Relaxed surfaces of IrBe4Al (F-43m)

Miller indices refer to the conventional cell with roughly a = 6.1 Å. A slab's termination, or an adsorbate's site, needn't be the most stable one. Unless it was free, the lattice is the bulk crystal's, which may come from another functional.

A (331) slab (8 Al, 32 Be and 8 Ir atoms), relaxed in r2SCAN+rVV10 with the first 19 atoms held:
48
Lattice="4.3024 0 0 2.1512 9.3768 0 0 0 26.1836" pbc="T T F"
Ir 4.302 0.987 10.823
Be 4.302 3.454 11.348
Be 3.227 8.143 11.347
Be 5.377 8.143 11.347
Al 4.302 5.922 11.87
Be 2.151 0.493 12.044
Ir 2.151 4.442 12.219
Be 1.075 2.221 12.743
Be 3.227 2.221 12.743
Be 2.151 6.909 12.743
Al 0 0 13.266
Be 4.302 3.948 13.44
Ir 4.302 7.896 13.615
Be 2.151 0.987 14.139
Be 3.226 5.676 14.138
Be 5.379 5.676 14.138
Al 2.151 3.455 14.662
Be 2.151 7.402 14.836
Ir 4.302 1.974 15.011
Be 4.302 2.722 7.272
Al 4.302 4.963 7.761
Ir 2.151 3.452 8.144
Be 1.081 1.314 8.523
Be 3.221 1.313 8.523
Be 2.151 5.912 8.494
Al 2.151 8.34 9.077
Be 4.302 2.961 9.32
Ir 4.302 6.88 9.483
Be 4.302 9.338 9.872
Be 1.084 4.69 9.966
Be 3.218 4.69 9.966
Al 2.151 2.431 10.462
Be 2.151 6.42 10.635
Be 4.302 4.435 15.524
Be 3.226 9.163 15.53
Be 5.378 9.163 15.53
Al 4.302 6.92 16.027
Be 2.151 1.49 16.29
Ir 2.151 5.418 16.443
Be 1.071 3.254 16.92
Be 3.232 3.254 16.92
Be 2.151 7.896 16.877
Al 4.303 1.066 17.465
Be 4.302 5.022 17.556
Ir 4.302 8.85 17.743
Be 3.258 6.746 18.224
Be 5.347 6.746 18.224
Be 2.151 8.55 18.788

A (110) slab (8 Al, 32 Be and 8 Ir atoms), relaxed in r2SCAN+rVV10 with the first 14 atoms held:
48
Lattice="4.3024 0 0 0 6.0845 0 0 0 31.5281" pbc="T T F"
Be 0 2.281 13.612
Be 2.151 5.323 13.614
Ir 0 0 14.688
Al 2.151 1.521 14.688
Be 1.076 3.803 14.688
Be 3.226 3.803 14.688
Be 0 2.281 15.765
Be 2.151 5.323 15.763
Be 1.075 0.761 16.84
Be 3.227 0.761 16.84
Ir 2.151 3.042 16.84
Al 0 4.563 16.84
Be 0 2.281 17.915
Be 2.151 5.323 17.916
Be 0 2.431 7.318
Be 1.079 0.809 8.211
Be 3.224 0.809 8.211
Al 0 4.579 8.23
Ir 2.151 2.972 8.333
Be 2.151 5.291 9.225
Be 0 2.269 9.364
Al 2.151 1.485 10.374
Be 1.079 3.813 10.388
Be 3.224 3.813 10.388
Ir 0 6.077 10.403
Be 2.151 5.328 11.447
Be 0 2.29 11.474
Be 1.074 0.76 12.531
Be 3.228 0.76 12.531
Ir 2.151 3.041 12.541
Al 0 4.561 12.54
Al 2.151 1.519 18.988
Be 1.077 3.803 18.997
Be 3.225 3.803 18.997
Ir 0 6.083 18.987
Be 0 2.286 20.081
Be 2.151 5.332 20.054
Be 1.073 0.77 21.14
Be 3.23 0.77 21.14
Ir 2.151 3.034 21.125
Al 0 4.527 21.155
Be 2.151 5.311 22.164
Be 0 2.249 22.303
Ir 0 6.014 23.195
Al 2.151 1.537 23.298
Be 1.073 3.851 23.317
Be 3.23 3.851 23.317
Be 2.151 5.473 24.21
